Relaxed structures from a DFT study of these cases, among others:
- the reaction Ga* + 3 F* + CH4(g) → Ga vacancy + GaF2(CH3)(g) + HF(g) at a top Ga atom (originally bonded to 3 F and 2 O) on fluorinated β-Ga2O3(010), with 11.6 F per nm²
- the reaction Ga* + 3 F* → Ga vacancy + GaF3(g) at a top Ga atom (originally bonded to 3 F and 2 O) on fluorinated β-Ga2O3(010), with 11.6 F per nm²
- the reaction Ga* + F* + CH4(g) → Ga(CH3)* + HF(g) at a top Ga atom (originally bonded to 3 F and 2 O) on fluorinated β-Ga2O3(010), with 11.6 F per nm²
- the reaction Ga(CH3)* + 2 F* → Ga vacancy + GaF2(CH3)(g) at a top Ga atom (originally bonded to 3 F and 2 O) on fluorinated β-Ga2O3(010), with 11.6 F per nm²
- the vacancy left by removing a top Ga atom (originally bonded to 3 F and 2 O) and 3 F on fluorinated β-Ga2O3(010), with 11.6 F per nm²
- the reaction Ga* + 3 F* + Al(CH3)3(g) → Ga vacancy + GaF2(CH3)(g) + AlF(CH3)2(g) at a top Ga atom (originally bonded to 3 F and 2 O) on fluorinated β-Ga2O3(010), with 11.6 F per nm²
- a top Ga atom (originally bonded to 3 F and 2 O) carrying 1 CH3 (the surface has 1 F fewer) on fluorinated β-Ga2O3(010), with 11.6 F per nm²
- the reaction Ga* + F* + Al(CH3)3(g) → Ga(CH3)* + AlF(CH3)2(g) at a top Ga atom (originally bonded to 3 F and 2 O) on fluorinated β-Ga2O3(010), with 11.6 F per nm²

They can include metastable forms and reference structures, such as a clean host or a free molecule. Learned potentials proposed many of the starting structures, and made any amorphous part.

A slab (1 C, 31 F, 48 Ga, 3 H and 56 O atoms), relaxed in r2SCAN+rVV10 with the first 48 atoms held:
139
Lattice="11.595 0 0 -2.9132 11.8541 0 0 0 30" pbc="T T F"
F 0.421 1.846 6.002
F 6.207 1.847 6.006
F 2.45 10.017 6.001
F 8.243 10.016 6
F 1.438 5.93 6.186
F 7.235 5.929 6.186
F 4.337 5.929 6.371
F 10.134 5.93 6.371
Ga 0.072 5.023 7.224
Ga 5.868 5.022 7.224
Ga 2.802 6.839 7.224
Ga 8.6 6.838 7.224
F 1.545 0.019 7.572
F 7.342 0.02 7.572
Ga 1.18 1.976 7.566
Ga 6.975 1.976 7.567
O 1.456 3.825 7.609
F 4.438 3.794 7.647
O 7.253 3.825 7.608
F 10.237 3.793 7.646
O 1.418 8.035 7.608
O 7.216 8.034 7.609
F -1.565 8.067 7.646
F 4.232 8.066 7.645
Ga 1.692 9.885 7.566
Ga 7.489 9.884 7.566
F 1.327 11.842 7.574
F 7.126 11.844 7.573
O 0.003 5.939 8.832
O 2.871 5.923 8.832
O 5.801 5.938 8.832
O 8.669 5.922 8.832
O 2.711 2.022 8.922
O 8.508 2.022 8.923
Ga 2.882 4.02 8.894
Ga 8.68 4.019 8.893
Ga -0.009 7.841 8.893
Ga 5.79 7.84 8.894
O 0.161 9.838 8.921
O 5.959 9.839 8.92
Ga 4.268 1.071 9.055
Ga 10.066 1.071 9.054
O 0.104 1.823 9.086
O 5.9 1.823 9.087
O 2.77 10.037 9.085
O 8.567 10.038 9.085
Ga -1.396 10.79 9.053
Ga 4.402 10.79 9.053
Ga -0.041 4.856 10.327
Ga 5.755 4.853 10.326
Ga 2.913 7.008 10.327
Ga 8.713 7.006 10.326
O 4.15 3.974 10.378
O 9.95 3.97 10.379
O -1.279 7.896 10.38
O 4.517 7.894 10.379
O 1.532 3.854 10.47
O 7.33 3.852 10.472
O 1.341 8.015 10.474
O 7.137 8.007 10.468
O 4.266 0.065 10.597
O 10.063 0.055 10.581
Ga 1.344 1.862 10.56
Ga 7.133 1.86 10.565
Ga 1.535 10.009 10.564
Ga 7.328 9.997 10.556
O -1.39 11.802 10.577
O 4.412 11.802 10.578
Ga 2.97 4.073 11.898
Ga 8.771 4.069 11.898
O 0.049 5.875 11.875
O 5.854 5.87 11.873
O 2.818 5.994 11.874
O 8.628 5.991 11.875
Ga -0.096 7.791 11.898
Ga 5.697 7.784 11.896
O 2.781 2.075 11.977
O 8.576 2.078 11.986
O 0.096 9.783 11.994
O 5.892 9.778 11.985
Ga 10.152 1.085 12.113
O 0.172 1.948 12.083
O 5.966 1.942 12.083
O 2.704 9.914 12.089
O 8.502 9.896 12.075
Ga -1.486 10.771 12.102
Ga 4.317 10.779 12.11
Ga 4.352 1.074 12.162
O 4.213 4.084 13.37
O 10.014 4.065 13.378
Ga 0.042 4.842 13.398
Ga 5.839 4.844 13.4
Ga 2.838 7.003 13.411
Ga 8.643 7.014 13.401
O -1.331 7.801 13.385
O 4.459 7.789 13.38
O 1.601 3.906 13.509
O 7.404 3.912 13.518
O 7.076 7.947 13.517
O 1.285 7.963 13.536
O 10.121 0.041 13.625
Ga 1.444 1.861 13.555
Ga 7.207 1.867 13.573
Ga 1.445 10.009 13.568
Ga 7.242 9.988 13.55
O -1.461 11.801 13.616
O 4.366 11.809 13.627
O 4.319 0.048 13.687
O 2.791 2.093 14.846
F 5.736 2.092 14.816
F -0.042 2.063 14.872
O 8.566 2.108 14.889
Ga 3.099 3.935 14.875
Ga 8.885 3.966 14.876
F 0.095 5.938 14.871
F 2.783 5.903 14.876
F 5.9 5.936 14.88
F 8.589 5.923 14.876
Ga -0.197 7.89 14.883
Ga 5.591 7.879 14.877
O 5.917 9.735 14.889
O 0.115 9.757 14.919
F 2.918 9.802 14.896
F 8.714 9.76 14.86
Ga 10.014 1.058 15.196
Ga -1.358 10.79 15.176
Ga 4.483 10.794 15.188
Ga 4.215 1.007 15.355
F 3.944 4.053 16.396
F 9.756 4.06 16.383
F -1.052 7.792 16.399
F 4.7 7.803 16.374
F 10.135 0.014 16.559
F -1.538 11.782 16.574
F 4.273 11.786 16.58
C 4.355 0.325 17.143
H 1.563 11.097 17.151
H 5.22 0.785 17.612
H 3.437 0.596 17.659

A slab (1 C, 31 F, 48 Ga, 3 H and 56 O atoms), relaxed in r2SCAN+rVV10 with the first 48 atoms held:
139
Lattice="11.595 0 0 -2.9132 11.8541 0 0 0 30" pbc="T T F"
F 0.421 1.846 6.002
F 6.207 1.847 6.006
F 2.45 10.017 6.001
F 8.243 10.016 6
F 1.438 5.93 6.186
F 7.235 5.929 6.186
F 4.337 5.929 6.371
F 10.134 5.93 6.371
Ga 0.072 5.023 7.224
Ga 5.868 5.022 7.224
Ga 2.802 6.839 7.224
Ga 8.6 6.838 7.224
F 1.545 0.019 7.572
F 7.342 0.02 7.572
Ga 1.18 1.976 7.566
Ga 6.975 1.976 7.567
O 1.456 3.825 7.609
F 4.438 3.794 7.647
O 7.253 3.825 7.608
F 10.237 3.793 7.646
O 1.418 8.035 7.608
O 7.216 8.034 7.609
F -1.565 8.067 7.646
F 4.232 8.066 7.645
Ga 1.692 9.885 7.566
Ga 7.489 9.884 7.566
F 1.327 11.842 7.574
F 7.126 11.844 7.573
O 0.003 5.939 8.832
O 2.871 5.923 8.832
O 5.801 5.938 8.832
O 8.669 5.922 8.832
O 2.711 2.022 8.922
O 8.508 2.022 8.923
Ga 2.882 4.02 8.894
Ga 8.68 4.019 8.893
Ga -0.009 7.841 8.893
Ga 5.79 7.84 8.894
O 0.161 9.838 8.921
O 5.959 9.839 8.92
Ga 4.268 1.071 9.055
Ga 10.066 1.071 9.054
O 0.104 1.823 9.086
O 5.9 1.823 9.087
O 2.77 10.037 9.085
O 8.567 10.038 9.085
Ga -1.396 10.79 9.053
Ga 4.402 10.79 9.053
Ga -0.027 4.849 10.315
Ga 5.76 4.847 10.324
Ga 2.91 7.012 10.321
Ga 8.716 7.016 10.319
O 4.158 3.963 10.388
O 9.96 3.965 10.361
O -1.282 7.906 10.37
O 4.522 7.882 10.376
Ga 1.364 1.864 10.544
O 7.328 3.825 10.486
O 1.546 3.856 10.459
O 1.346 8.026 10.469
O 7.131 7.998 10.464
O 10.062 0.043 10.57
O 4.271 0.09 10.612
Ga 7.123 1.837 10.559
Ga 1.532 10.025 10.571
Ga 7.323 9.988 10.554
O -1.394 11.808 10.577
O 4.41 11.787 10.61
O 0.044 5.896 11.835
O 8.59 5.972 11.846
Ga 2.977 4.084 11.912
Ga 8.795 4.077 11.866
O 5.847 5.833 11.885
O 2.826 5.998 11.867
Ga -0.099 7.817 11.892
Ga 5.699 7.764 11.894
O 0.161 1.987 12.04
O 2.788 2.091 11.985
O 8.629 2.068 11.956
O 0.088 9.802 11.976
O 5.885 9.771 11.985
Ga 10.201 1.043 12.105
O 8.508 9.881 12.056
O 2.681 9.963 12.096
Ga -1.489 10.776 12.113
Ga 4.35 1.072 12.198
O 6.002 1.903 12.155
Ga 4.316 10.773 12.185
O 4.196 4.036 13.448
O 9.984 4.136 13.361
Ga 5.823 4.808 13.408
Ga 0.014 4.915 13.378
Ga 8.62 6.971 13.39
Ga 2.804 7.065 13.373
O -1.357 7.739 13.354
O 4.461 7.755 13.355
Ga 7.429 1.824 13.477
Ga 1.39 1.922 13.518
O 1.569 3.972 13.462
O 7.061 7.906 13.49
O 1.233 7.975 13.499
Ga 7.252 9.924 13.541
O 1.435 0.012 13.591
O 7.362 3.826 13.588
Ga 1.447 10.022 13.617
O 7.231 11.838 13.598
O 4.379 11.815 13.727
O 4.295 0.09 13.758
F 2.984 9.709 14.721
O 8.699 2.081 14.846
F -0.15 2.192 14.762
F 2.76 5.982 14.838
F 8.782 9.701 14.785
O -0.006 9.765 14.836
O 2.647 2.173 14.864
Ga 8.92 3.941 14.891
Ga 2.963 4.017 14.894
F 5.873 5.899 14.885
F 8.544 5.893 14.869
F 0.071 5.957 14.88
Ga -0.276 7.923 14.872
Ga 5.551 7.852 14.872
O 5.901 9.681 14.855
Ga 10.129 0.905 15.219
Ga -1.403 10.941 15.205
Ga 4.026 1.063 15.393
Ga 4.571 10.829 15.362
H 6.476 1.643 15.968
F 0.071 0.03 16.051
H 5.362 3.038 16.196
C 5.486 1.958 16.289
F -0.161 11.842 16.32
F 6.079 11.816 16.296
F 4.766 7.748 16.422
F -1.086 7.783 16.41
F 9.672 4.088 16.454
F 3.448 4.214 16.556
F 3.546 11.217 16.709
H 5.426 1.711 17.349

A molecule (1 C, 2 F, 1 Ga and 3 H atoms), relaxed in r2SCAN+rVV10:
7
pbc="F F F"
Ga -0.709 0.481 -0.445
F -1.226 2.103 -0.084
F -1.668 -0.16 -1.748
C 0.701 -0.465 0.447
H 1.129 0.153 1.232
H 0.303 -1.384 0.875
H 1.471 -0.728 -0.276

A molecule (2 C, 4 F, 2 Ga and 6 H atoms), relaxed in r2SCAN+rVV10:
14
pbc="F F F"
Ga 1.285 -0.203 0.738
F 2.553 0.507 -0.218
F 0.218 -1.061 -0.613
C 1.315 -1.106 2.427
H 0.308 -1.447 2.659
H 1.987 -1.961 2.387
H 1.655 -0.426 3.207
Ga -1.216 0.21 -0.741
F -2.41 -0.534 0.285
F -0.117 1.101 0.556
C -1.374 1.101 -2.429
H -1.809 0.431 -3.168
H -2.011 1.978 -2.329
H -0.384 1.411 -2.761

A molecule (2 C, 4 F, 2 Ga and 6 H atoms), relaxed in r2SCAN+rVV10:
14
pbc="F F F"
Ga -0.339 1.412 -0.844
F 0.52 -0.238 -1.331
F -1.294 1.807 -2.239
C 0.725 2.549 0.275
H 1.257 1.951 1.012
H 1.447 3.096 -0.33
H 0.087 3.265 0.789
Ga -0.635 -1.49 -0.441
F -1.688 -2.049 -1.703
F -1.436 0.164 0.122
C 0.216 -2.473 0.969
H -0.523 -3.057 1.515
H 0.957 -3.151 0.55
H 0.708 -1.786 1.655
